Relaxed surfaces of BaNi2Sn2 (C2/m)

Miller indices refer to the conventional cell with roughly a = 11.5 Å, b = 4.4 Å, c = 4.8 Å, beta = 107.3°. A slab's termination, or an adsorbate's site, needn't be the most stable one. Unless it was free, the lattice is the bulk crystal's, which may come from another functional.

A (100) slab (6 Ba, 12 Ni and 12 Sn atoms), relaxed in r2SCAN+rVV10:
30
Lattice="6.4312 0 0 0.4679 6.4142 0 0 0 32.3868" pbc="T T F"
Ba 6.839 6.358 8.206
Sn 6.494 3.097 9.697
Sn 3.561 6.251 9.699
Ni 2.216 2.061 10.615
Ni 4.796 1.424 10.69
Ni 1.769 4.679 10.687
Ni 5.711 5.309 10.707
Sn 3.922 3.646 11.548
Sn 0.514 0.477 11.707
Ba 3.658 0.407 13.421
Ba 0.673 3.619 13.423
Sn 0.382 0.357 15.21
Sn 3.832 3.56 15.2
Ni 2.08 1.937 16.186
Ni 5.917 2.514 16.209
Ni 5.53 5.14 16.178
Ni 2.936 5.717 16.201
Sn 4.167 0.883 17.176
Sn 1.185 4.093 17.187
Ba 0.89 0.832 18.966
Ba 4.343 4.034 18.964
Sn 4.034 0.762 20.68
Sn 1.095 4.007 20.838
Ni 5.737 2.344 21.68
Ni 3.247 2.974 21.699
Ni 6.652 6.229 21.697
Ni 2.8 5.592 21.772
Sn 1.455 1.402 22.687
Sn 4.954 4.557 22.69
Ba 4.608 1.295 24.181

A (100) slab (3 Ba, 6 Ni and 6 Sn atoms), relaxed in r2SCAN+rVV10 with the first 5 atoms held:
15
Lattice="4.379 0 0 0 4.7101 0 0 0 30.6105" pbc="T T F"
Sn 2.189 3.486 13.429
Ni 2.189 1.093 14.408
Ni 0 4.296 14.426
Sn 0 1.902 15.405
Ba 2.189 4.175 17.182
Sn 0 0.422 8.021
Ni 2.189 1.289 8.962
Ni 0 2.755 8.964
Sn 2.189 3.61 9.904
Ba 0 1.207 11.683
Sn 0 1.696 18.973
Ni 2.189 2.582 19.977
Ni 0 4.022 19.968
Sn 2.189 0.185 21.008
Ba 0 2.481 22.505

A (40-1) slab (6 Ba, 12 Ni and 12 Sn atoms), relaxed in r2SCAN+rVV10:
30
Lattice="4.379 0 0 2.1895 9.4565 0 0 0 30.4642" pbc="T T F"
Ba 4.379 0.075 8.33
Ni 2.19 5.49 8.261
Sn 4.379 6.689 8.362
Sn 2.19 2.994 8.496
Ni 4.379 4.222 8.841
Ni 2.189 1.461 10.625
Sn 4.378 2.717 10.954
Sn 4.379 8.436 11.11
Ba 2.189 5.579 11.183
Ni 4.379 0.249 11.461
Ni 4.379 7.163 13.4
Sn 2.189 8.406 13.689
Ba 2.19 1.803 13.816
Sn 4.379 4.715 14.009
Ni 2.19 5.974 14.316
Ni 4.379 3.29 16.148
Sn 2.189 4.549 16.455
Ba 4.379 7.461 16.648
Sn 4.379 0.858 16.775
Ni 2.19 2.101 17.065
Ni 2.189 9.015 19.003
Ba 4.379 3.685 19.281
Sn 2.189 0.827 19.354
Sn 2.19 6.546 19.511
Ni 4.379 7.803 19.839
Ni 2.189 5.042 21.623
Sn 4.379 6.27 21.968
Sn 2.189 2.574 22.102
Ba 2.189 9.189 22.134
Ni 4.379 3.773 22.203

A (310) slab (6 Ba, 12 Ni and 12 Sn atoms), relaxed in r2SCAN+rVV10:
30
Lattice="4.7101 0 0 -1.7484 8.5857 0 0 0 31.2965" pbc="T T F"
Ni 2.892 1.893 8.505
Ba 2.964 5.333 8.474
Sn 0.545 8.084 8.62
Sn 0.545 2.62 8.67
Ni 4.645 0.227 9.32
Ni 1.442 6.923 10.677
Sn 0.556 4.623 11.257
Sn -0.97 7.557 11.391
Ba 2.968 1.839 11.506
Ni 2.877 5.261 12.088
Ni 1.308 3.715 13.524
Sn 0.509 1.394 14.238
Ba 1.226 7.114 14.18
Sn 3.632 4.326 14.317
Ni 2.817 2.028 14.96
Ni 1.358 0.278 16.337
Sn -1.205 6.566 16.979
Sn 3.666 0.912 17.059
Ba 1.201 3.778 17.116
Ni 1.119 7.176 17.772
Ni -0.45 5.631 19.209
Ba 1.207 0.467 19.791
Sn 3.397 3.334 19.905
Sn 1.871 6.269 20.039
Ni 0.985 3.969 20.619
Ni 4.24 2.079 21.976
Sn 1.882 8.272 22.626
Sn 1.881 2.808 22.677
Ni 1.283 0.413 22.791
Ba -0.537 5.558 22.823

A (201) slab (5 Ba, 10 Ni and 10 Sn atoms), relaxed in r2SCAN+rVV10:
25
Lattice="4.379 0 0 2.1895 8.5018 0 0 0 30.1485" pbc="T T F"
Sn 2.189 5.18 8.12
Ba 4.379 7.779 8.832
Sn 4.379 1.991 8.953
Ni 2.189 3.083 9.291
Ni 4.379 4.431 9.548
Ni 2.189 5.312 10.618
Sn 2.189 7.735 11.662
Sn 4.379 5.407 11.918
Ba 2.189 2.337 12.117
Ni 4.379 7.773 12.973
Ni 4.379 0.313 13.946
Sn 4.379 2.747 14.868
Ba 2.189 5.803 15.059
Sn 2.189 0.356 15.251
Ni 2.189 2.79 16.173
Ni 4.379 3.832 17.145
Ba 4.379 0.766 18.002
Sn 4.379 6.198 18.201
Sn 2.189 3.87 18.456
Ni 2.189 6.293 19.5
Ni 4.379 7.174 20.57
Ni 4.379 0.02 20.827
Sn 2.189 1.112 21.166
Ba 4.379 3.826 21.287
Sn 2.189 6.425 21.998
